Relaxed structures: P63/mmc Pr(0001) on Fm-3m LaSb(100)

9 cells of Pr(0001) on 5 of LaSb(100), with [1-100] along [001]; the film is strained by +1.3% and −2.5% in the plane and +0.8% along its normal. The learned potential PET-MAD placed the film on the substrate, for up to three pairs of terminations. DFT then relaxed up to 6 Å on each side of the interface, with the rest of the substrate held and the rest of the film rigid, and the same atoms of each slab alone.

The interface (La20Pr36Sb20), relaxed in r2SCAN+rVV10:
76
Lattice="4.6235 4.6235 0 -13.8706 9.2471 0 0 0 34.56" pbc="T T F"
Sb -0.004 0.014 6.549
Sb -4.627 4.638 6.549
Sb -0.004 4.638 6.549
Sb -9.251 9.261 6.549
Sb -4.627 9.261 6.549
La -2.312 2.329 6.71
La 2.312 2.329 6.71
La -6.935 6.953 6.71
La -2.312 6.953 6.71
La -6.935 11.577 6.71
La 0.005 0.013 9.837
La -4.619 4.637 9.837
La 0.005 4.637 9.837
La -9.242 9.26 9.837
La -4.619 9.26 9.837
Sb -2.316 2.323 9.867
Sb 2.307 2.323 9.867
Sb -6.94 6.946 9.867
Sb -2.316 6.946 9.867
Sb -6.94 11.57 9.867
Sb 0.005 0.014 13.075
La -2.307 2.323 13.116
La 2.318 2.324 13.117
Sb -4.615 4.637 13.069
Sb 0.008 4.632 13.072
La -2.304 6.944 13.116
La -6.922 6.953 13.114
Sb -9.239 9.263 13.072
Sb -4.613 9.264 13.073
La -6.93 11.574 13.116
La 0.018 0.027 16.182
La -4.65 4.626 16.169
La 0.017 4.629 16.178
La -9.241 9.224 16.173
La -4.554 9.313 16.175
Sb -2.306 2.328 16.717
Sb 2.339 2.337 16.72
Sb -2.33 6.878 16.65
Sb -6.847 7.018 16.679
Sb -6.985 11.536 16.661
Pr -1.935 4.405 19.33
Pr -4.472 6.879 19.305
Pr -6.934 9.351 19.309
Pr -9.412 11.866 19.331
Pr 0.457 1.723 19.431
Pr 1.791 5.015 19.402
Pr -0.691 7.748 19.398
Pr -10.695 8.498 19.426
Pr -8.08 5.739 19.532
Pr -3.215 2.72 22.316
Pr -5.826 5.337 22.342
Pr -2.291 6.397 22.309
Pr -8.443 7.929 22.346
Pr -11.045 10.552 22.328
Pr -7.367 11.457 22.322
Pr 0.267 3.851 22.413
Pr 3.965 4.788 22.411
Pr -4.814 8.926 22.432
Pr 0.802 1.609 25.448
Pr -1.767 4.178 25.448
Pr 1.829 5.205 25.448
Pr -7.932 5.719 25.448
Pr -4.335 6.747 25.448
Pr -0.739 7.774 25.448
Pr -10.5 8.288 25.448
Pr -6.904 9.315 25.448
Pr -9.473 11.884 25.448
Pr -1.256 2.139 28.249
Pr 2.34 3.167 28.249
Pr -3.825 4.708 28.249
Pr -0.229 5.735 28.249
Pr -6.394 7.276 28.249
Pr -2.798 8.304 28.249
Pr -12.558 8.818 28.249
Pr -8.962 9.845 28.249
Pr -5.366 10.872 28.249

The strained slab of P63/mmc Pr(0001) alone (Pr36), relaxed in r2SCAN+rVV10:
36
Lattice="4.6235 4.6235 0 -13.8706 9.2471 0 0 0 22.4" pbc="T T F"
Pr 0.882 1.719 6.777
Pr -1.688 4.288 6.799
Pr 1.913 5.291 6.789
Pr -7.864 5.81 6.777
Pr -4.262 6.851 6.782
Pr -0.664 7.875 6.788
Pr -10.449 8.402 6.793
Pr -6.819 9.431 6.802
Pr -9.398 11.981 6.777
Pr -3.164 2.795 9.624
Pr 4.028 4.846 9.64
Pr -5.737 5.366 9.636
Pr -2.136 6.397 9.644
Pr -8.305 7.928 9.616
Pr -7.279 11.529 9.65
Pr 0.439 3.821 9.651
Pr -4.701 8.961 9.653
Pr -10.869 10.503 9.655
Pr 0.934 1.48 12.739
Pr -1.635 4.049 12.739
Pr 1.961 5.076 12.739
Pr -7.8 5.59 12.739
Pr -4.204 6.618 12.739
Pr -0.608 7.645 12.739
Pr -10.368 8.159 12.739
Pr -6.772 9.186 12.739
Pr -9.341 11.755 12.739
Pr -1.125 2.01 15.54
Pr 2.472 3.037 15.54
Pr -3.693 4.579 15.54
Pr -0.097 5.606 15.54
Pr -6.262 7.147 15.54
Pr -2.666 8.175 15.54
Pr -12.427 8.688 15.54
Pr -8.83 9.716 15.54
Pr -5.234 10.743 15.54
